Relaxed crystal structures

Sn2O(PO4)2 (Pnma), relaxed in r2SCAN:
{"group": "Pnma", "cell": {"a": 14.287, "b": 6.517, "c": 7.948}, "sites": [["Sn", "4a", 0, 0, 0], ["Sn", "4c", 0.1233, 0.25, 0.3536], ["P", "4c", 0.306, 0.25, 0.4183], ["P", "4c", 0.4406, 0.25, 0.8507], ["O", "4c", 0.0095, 0.25, 0.5058], ["O", "4c", 0.0408, 0.25, 0.1425], ["O", "4c", 0.2223, 0.25, 0.5424], ["O", "4c", 0.2559, 0.25, 0.2459], ["O", "4c", 0.4977, 0.25, 0.6765], ["O", "8d", 0.1202, 0.5605, 0.3455], ["O", "8d", 0.1332, 0.556, 0.9409]]}

ZnAl2SnP4 (I-4), relaxed in r2SCAN:
{"group": "I-4", "cell": {"a": 5.563, "c": 11.123}, "sites": [["Al", "2a", 0, 0, 0], ["Sn", "2b", 0, 0, 0.5], ["Al", "2c", 0, 0.5, 0.25], ["Zn", "2d", 0, 0.5, 0.75], ["P", "8g", 0.2381, 0.2393, 0.1306]]}

MgGa2SnP4 (I-4), relaxed in r2SCAN:
{"group": "I-4", "cell": {"a": 5.657, "c": 11.237}, "sites": [["Ga", "2a", 0, 0, 0], ["Sn", "2b", 0, 0, 0.5], ["Ga", "2c", 0, 0.5, 0.25], ["Mg", "2d", 0, 0.5, 0.75], ["P", "8g", 0.2279, 0.2494, 0.1266]]}

BeAl2SnP4 (I-4), relaxed in r2SCAN:
{"group": "I-4", "cell": {"a": 5.456, "c": 10.89}, "sites": [["Al", "2a", 0, 0, 0], ["Sn", "2b", 0, 0, 0.5], ["Al", "2c", 0, 0.5, 0.25], ["Be", "2d", 0, 0.5, 0.75], ["P", "8g", 0.2518, 0.2253, 0.1363]]}

ZnAl2SnP4 (I-42m), relaxed in r2SCAN:
{"group": "I-42m", "cell": {"a": 5.566, "c": 11.116}, "sites": [["Zn", "2a", 0, 0, 0], ["Sn", "2b", 0, 0, 0.5], ["Al", "4d", 0, 0.5, 0.25], ["P", "8i", 0.2392, 0.2392, 0.13]]}

ZnGa2SnP4 (P-42m), relaxed in r2SCAN:
{"group": "P-42m", "cell": {"a": 5.546, "c": 5.563}, "sites": [["Zn", "1a", 0, 0, 0], ["Sn", "1d", 0.5, 0.5, 0], ["Ga", "2f", 0.5, 0, 0.5], ["P", "4n", 0.238, 0.238, 0.2591]]}

ZnGa2SnP4 (Pmn21), relaxed in r2SCAN:
{"group": "Pmn2_1", "cell": {"a": 7.821, "b": 6.78, "c": 6.455}, "sites": [["Ga", "4b", 0.25, 0.3365, 0], ["Zn", "2a", 0, 0.833, 0.0016], ["Sn", "2a", 0, 0.1686, 0.5007], ["P", "4b", 0.2616, 0.3393, 0.3678], ["P", "2a", 0, 0.8196, 0.3694], ["P", "2a", 0, 0.1669, 0.8917]]}
